Relaxed structures from a DFT study of Ti substituting for Si at the asymmetric 82° grain boundary (-1 3 -2)/(-1 0 1) in C54 TiSi2

They can include metastable forms and reference structures, such as a clean host or a free molecule. Learned potentials proposed many of the starting structures, and made any amorphous part.

The guest in the perfect crystal (Si95Ti49), relaxed in r2SCAN:
144
Lattice="12.6842 0 0 5.9324 12.5747 0 -0.2075 6.6507 12.6045" pbc="T T T"
Si 8.378 1.789 0.107
Si 6.143 6.014 0.056
Si 16.56 10.191 0.056
Si 7.968 12.358 0.438
Si 12.479 3.972 0.452
Si 10.226 8.167 0.454
Ti 6.137 3.36 0.572
Ti 3.889 7.46 0.591
Ti 14.349 11.632 0.569
Ti 12.48 1.244 0.986
Ti 10.238 5.439 0.989
Ti 7.986 9.638 0.985
Ti 6.136 0.636 1.105
Si 3.871 4.718 1.125
Si 14.318 8.932 1.13
Si 10.238 2.715 1.522
Si 7.986 6.907 1.52
Si 5.73 11.088 1.52
Si 3.897 2.082 1.593
Si 14.315 6.293 1.638
Si 12.072 10.521 1.634
Si 8.004 4.298 2.035
Si 5.734 8.468 2.027
Si 16.176 12.668 2.042
Ti 1.647 3.561 2.163
Ti 12.069 7.785 2.165
Ti 9.792 11.95 2.197
Ti 8.049 1.573 2.637
Ti 5.73 5.725 2.555
Ti 16.16 9.938 2.563
Si 12.067 5.033 2.7
Si 9.821 9.236 2.699
Si 7.575 13.425 2.693
Si 5.764 2.946 3.054
Si 3.475 7.203 3.087
Si 13.874 11.47 3.074
Si 12.078 2.409 3.218
Si 9.822 6.6 3.213
Si 7.58 10.804 3.218
Si 3.475 4.59 3.598
Si 13.917 8.772 3.607
Ti 7.569 8.071 3.747
Si 11.687 12.944 3.664
Ti 9.825 3.872 3.753
Ti 5.329 12.255 3.75
Ti 13.911 6.041 4.133
Ti 9.417 14.436 4.135
Ti 11.664 10.231 4.15
Si 7.569 5.336 4.276
Si 5.32 9.533 4.279
Si 15.782 13.712 4.315
Si 1.233 3.322 4.664
Si 11.661 7.512 4.664
Si 9.425 11.712 4.693
Si 7.571 2.716 4.821
Si 5.321 6.906 4.775
Si 15.754 11.099 4.789
Si 11.662 4.894 5.182
Si 9.41 9.078 5.182
Si 7.169 13.269 5.186
Ti 5.319 4.164 5.294
Ti 3.072 8.375 5.312
Ti 13.524 12.558 5.359
Ti 9.41 6.355 5.714
Ti 7.162 10.545 5.718
Ti 17.609 14.742 5.726
Si 3.066 5.644 5.837
Si 13.506 9.835 5.854
Si 11.26 14.025 5.857
Si 7.156 7.816 6.25
Si 9.417 3.627 6.252
Si 4.914 12.008 6.253
Si 13.5 7.21 6.352
Si 11.257 11.401 6.381
Si 9 15.591 6.359
Si 7.156 5.187 6.746
Si 4.915 9.383 6.755
Si 15.357 13.584 6.778
Ti 0.812 4.483 6.89
Ti 11.25 8.676 6.892
Ti 9.006 12.872 6.906
Ti 4.909 6.652 7.269
Ti 15.347 10.851 7.292
Ti 13.098 15.039 7.302
Si 11.246 5.952 7.426
Si 9 10.143 7.433
Si 6.754 14.332 7.435
Si 2.653 8.124 7.806
Si 13.096 12.316 7.841
Si 10.845 16.5 7.798
Si 8.998 7.52 7.939
Si 6.751 11.71 7.948
Si 17.184 15.903 7.947
Si 2.649 5.5 8.307
Si 13.087 9.694 8.328
Si 10.846 13.879 8.345
Ti 8.995 4.793 8.465
Ti 6.748 8.976 8.491
Ti 4.507 13.178 8.48
Ti 13.08 6.97 8.85
Ti 10.84 11.156 8.874
Ti 8.593 15.353 8.861
Si 6.741 6.256 8.999
Si 4.502 10.446 9.002
Si 14.937 14.649 9.015
Si 10.836 8.433 9.395
Si 8.594 12.624 9.406
Si 6.34 16.817 9.395
Si 4.497 7.813 9.478
Si 14.938 12.018 9.519
Si 12.674 16.204 9.508
Si 10.835 5.808 9.904
Si 8.593 10.009 9.906
Si 6.344 14.192 9.915
Ti 2.242 9.284 10.034
Ti 10.41 17.658 10.01
Ti 12.687 13.487 10.055
Ti 8.588 7.284 10.436
Ti 16.777 15.662 10.443
Si 2.22 6.544 10.546
Ti 6.34 11.454 10.451
Si 12.685 10.76 10.58
Si 10.429 14.951 10.579
Si 6.307 8.697 11.028
Si 4.089 12.939 10.978
Si 14.509 17.128 10.951
Si 12.674 8.133 11.083
Si 10.436 12.334 11.095
Si 8.184 16.522 11.09
Si 6.317 6.079 11.436
Si 4.066 10.327 11.465
Si 14.524 14.506 11.49
Ti 10.422 9.597 11.625
Ti 8.183 13.803 11.626
Ti 5.922 17.985 11.619
Ti 4.021 7.582 11.934
Ti 14.514 11.788 12.015
Ti 12.272 15.959 12.013
Si 10.425 6.884 12.16
Si 8.198 11.061 12.156
Si 5.936 15.276 12.152
Si 1.832 9.054 12.537
Si 10.06 17.509 12.539
Si 12.271 13.246 12.554
